Relaxed structures: Pmmn Cu3Sn(001) on P6/mmm LaZn5(10-10)

1 cell of Cu3Sn(001) on 1 of LaZn5(10-10), with [100] along [0001]; the film is strained by −0.9% and −2.3% in the plane and +2.1% along its normal. The learned potential PET-MAD placed the film on the substrate, for up to three pairs of terminations. DFT then relaxed up to 6 Å on each side of the interface, with the rest of the substrate held and the rest of the film rigid, and the same atoms of each slab alone.

The interface (18 Cu, 3 La, 6 Sn and 15 Zn atoms), relaxed in r2SCAN+rVV10:
42
Lattice="4.1829 0 0 0 5.4098 0 0 0 40.32" pbc="T T F"
Zn 2.087 1.277 6.753
Zn 2.086 4.127 6.756
Zn 4.177 2.7 7.106
La 0 5.407 8.766
Zn 2.089 2.702 8.928
Zn 4.181 2.702 10.394
Zn 2.09 1.341 11.168
Zn 2.091 4.071 11.161
Zn 0 0 11.908
Zn 2.091 0 13.469
La 0 2.705 13.469
Zn 0 0.004 15.018
Zn 2.091 1.414 15.782
Zn 2.091 4.153 15.846
Zn 4.182 2.843 16.582
La 4.182 0.147 18.141
Zn 2.091 2.788 18.107
Zn 4.182 2.683 19.535
Sn 2.09 4.693 20.581
Cu 2.091 1.969 20.715
Cu 4.182 0.8 21.517
Cu 4.182 3.491 21.723
Cu 2.09 0.675 23.006
Cu 2.09 3.429 23.047
Cu 4.182 4.826 23.788
Sn 4.182 2.074 24.019
Sn 2.09 4.802 25.49
Cu 2.09 2.104 25.772
Cu 4.181 0.769 26.438
Cu 4.182 3.429 26.441
Cu 2.09 0.724 27.935
Cu 2.09 3.474 27.936
Cu 4.181 4.804 28.633
Sn 4.181 2.099 28.863
Sn 2.091 4.803 30.338
Cu 2.089 2.099 30.636
Cu 4.181 0.794 31.267
Cu 4.182 3.4 31.269
Cu 2.09 0.713 32.774
Cu 2.09 3.483 32.777
Cu 4.181 4.803 33.343
Sn 4.18 2.099 33.759

The strained slab of Pmmn Cu3Sn(001) alone (18 Cu and 6 Sn atoms), relaxed in r2SCAN+rVV10:
24
Lattice="4.1829 0 0 0 5.4098 0 0 0 26.88" pbc="T T F"
Sn 2.087 4.842 6.742
Cu 2.087 2.137 7.224
Cu 4.179 0.799 7.819
Cu 4.179 3.475 7.819
Cu 2.087 0.725 9.273
Cu 2.087 3.55 9.273
Cu 4.179 4.842 9.96
Sn 4.179 2.137 10.245
Sn 2.087 4.841 11.735
Cu 2.087 2.136 12.012
Cu 4.178 0.806 12.679
Cu 4.179 3.466 12.682
Cu 2.087 0.761 14.177
Cu 2.087 3.511 14.177
Cu 4.179 4.841 14.874
Sn 4.179 2.136 15.105
Sn 2.089 4.84 16.579
Cu 2.087 2.136 16.877
Cu 4.178 0.831 17.509
Cu 4.179 3.437 17.51
Cu 2.087 0.75 19.016
Cu 2.088 3.52 19.018
Cu 4.179 4.84 19.584
Sn 4.177 2.136 20.001

The interface (18 Cu, 3 La, 6 Sn and 15 Zn atoms), relaxed in r2SCAN+rVV10:
42
Lattice="4.1829 0 0 0 5.4098 0 0 0 40.32" pbc="T T F"
La 4.181 2.705 6.77
Zn 2.088 0.001 6.859
Zn 4.179 0.002 8.309
Zn 2.088 1.387 9.082
Zn 2.088 4.02 9.078
Zn 4.18 2.704 9.867
La 0.002 0 11.398
Zn 2.089 2.702 11.404
Zn 0 2.705 12.923
Zn 2.091 1.353 13.704
Zn 2.091 4.057 13.704
Zn 0 0 14.483
Zn 2.093 0 16.042
La 0.001 2.705 16.036
Zn 0.002 0 17.732
Zn 2.094 1.439 18.223
Zn 2.094 3.971 18.223
Zn 0.003 2.705 19.267
Sn 2.096 0.001 20.592
Cu 2.096 2.705 20.702
Cu 0.005 1.423 21.5
Cu 0.005 3.988 21.5
Cu 2.096 1.349 22.969
Cu 2.096 4.062 22.968
Cu 0.005 0 23.62
Sn 0.005 2.705 23.955
Sn 2.096 5.408 25.391
Cu 2.096 2.704 25.714
Cu 0.005 1.373 26.361
Cu 0.005 4.033 26.364
Cu 2.096 1.328 27.858
Cu 2.096 4.078 27.859
Cu 0.005 5.408 28.555
Sn 0.005 2.704 28.786
Sn 2.098 5.407 30.26
Cu 2.096 2.704 30.558
Cu 0.004 1.399 31.19
Cu 0.005 4.005 31.191
Cu 2.097 1.317 32.697
Cu 2.097 4.088 32.699
Cu 0.005 5.407 33.266
Sn 0.003 2.704 33.682

The interface (18 Cu, 3 La, 6 Sn and 15 Zn atoms), relaxed in r2SCAN+rVV10:
42
Lattice="4.1829 0 0 0 5.4098 0 0 0 40.96" pbc="T T F"
Zn 4.174 5.402 6.797
Zn 2.084 1.282 7.565
Zn 2.086 4.118 7.57
Zn 4.177 2.699 7.9
Zn 2.09 2.702 9.743
La 0.002 5.408 9.779
Zn 4.182 2.702 11.312
Zn 2.091 1.353 12.054
Zn 2.091 4.057 12.054
Zn 0 0 12.834
La 4.182 2.709 14.395
Zn 2.091 5.403 14.399
Zn 0 0.002 15.976
Zn 2.091 4.038 16.726
Zn 2.091 1.319 16.758
Zn 0 2.627 17.494
Zn 2.091 2.817 19.034
La 0 5.319 19.118
Sn 2.092 1.365 21.254
Cu 2.092 4.1 21.34
Cu 0 2.835 22.022
Cu 0 5.394 22.191
Cu 2.092 2.738 23.554
Cu 2.092 0.068 23.652
Cu 0 1.438 24.264
Sn 0 4.117 24.575
Sn 2.092 1.453 26.041
Cu 2.091 4.161 26.342
Cu 0 0.08 27.009
Cu 0 2.83 27.006
Cu 2.092 0.125 28.503
Cu 2.091 2.785 28.503
Cu 0 1.455 29.2
Sn 0 4.16 29.431
Sn 2.093 1.454 30.905
Cu 2.091 4.16 31.203
Cu 0 0.052 31.836
Cu 4.183 2.856 31.835
Cu 2.092 0.135 33.344
Cu 2.092 2.774 33.342
Cu 0 1.454 33.91
Sn 4.181 4.161 34.327
